Relaxed crystal structures

Th2ScB6C3 (P6/mmm), relaxed in r2SCAN:
{"group": "P6/mmm", "cell": {"a": 6.609, "c": 3.603}, "sites": [["Th", "2c", "1/3", "2/3", 0], ["Sc", "1a", 0, 0, 0], ["B", "6k", 0.2717, 0, 0.5], ["C", "3g", 0.5, 0, 0.5]]}

YB5C (P4mm), relaxed in PBEsol:
{"group": "P4mm", "cell": {"a": 4.123, "c": 3.858}, "sites": [["Y", "1a", 0, 0, 0], ["C", "1b", 0.5, 0.5, 0.2915], ["B", "1b", 0.5, 0.5, 0.8962], ["B", "4f", 0.1967, 0.5, 0.574]]}

MgBC (P-6m2), relaxed in r2SCAN:
{"group": "P-6m2", "cell": {"a": 2.852, "c": 3.689}, "sites": [["Mg", "1a", 0, 0, 0], ["B", "1d", "1/3", "2/3", 0.5], ["C", "1f", "2/3", "1/3", 0.5]]}

CaBC (P-6m2), relaxed in PBEsol:
{"group": "P-6m2", "cell": {"a": 2.942, "c": 4.049}, "sites": [["Ca", "1a", 0, 0, 0], ["B", "1d", "1/3", "2/3", 0.5], ["C", "1f", "2/3", "1/3", 0.5]]}

Mg3B5C (P-62m), relaxed in r2SCAN:
{"group": "P-62m", "cell": {"a": 5.207, "c": 3.504}, "sites": [["Mg", "3f", 0.6603, 0, 0], ["C", "1b", 0, 0, 0.5], ["B", "2d", "1/3", "2/3", 0.5], ["B", "3g", 0.32, 0, 0.5]]}

Mg2B3C (P-6m2), relaxed in r2SCAN:
{"group": "P-6m2", "cell": {"a": 2.972, "c": 7.02}, "sites": [["Mg", "2g", 0, 0, 0.238], ["B", "1c", "1/3", "2/3", 0], ["B", "1e", "2/3", "1/3", 0], ["B", "1d", "1/3", "2/3", 0.5], ["C", "1f", "2/3", "1/3", 0.5]]}

ScBC (P-6m2), relaxed in PBEsol:
{"group": "P-6m2", "cell": {"a": 2.905, "c": 3.588}, "sites": [["Sc", "1a", 0, 0, 0], ["B", "1d", "1/3", "2/3", 0.5], ["C", "1f", "2/3", "1/3", 0.5]]}

Mg2B3C (Pmm2), relaxed in r2SCAN:
{"group": "Pmm2", "cell": {"a": 2.97, "b": 3.496, "c": 5.155}, "sites": [["Mg", "1c", 0.5, 0, 0.17], ["Mg", "1a", 0, 0, 0.6621], ["C", "1b", 0, 0.5, 0.0029], ["B", "1b", 0, 0.5, 0.327], ["B", "1d", 0.5, 0.5, 0.4961], ["B", "1d", 0.5, 0.5, 0.8381]]}

MgBC (P63/mmc), relaxed in r2SCAN:
{"group": "P6_3/mmc", "cell": {"a": 2.852, "c": 7.38}, "sites": [["Mg", "2a", 0, 0, 0], ["B", "2c", "1/3", "2/3", 0.25], ["C", "2d", "1/3", "2/3", 0.75]]}

MgBC (P63/mmc), relaxed in PBEsol:
{"group": "P6_3/mmc", "cell": {"a": 2.843, "c": 7.445}, "sites": [["Mg", "2a", 0, 0, 0], ["B", "2c", "1/3", "2/3", 0.25], ["C", "2d", "1/3", "2/3", 0.75]]}
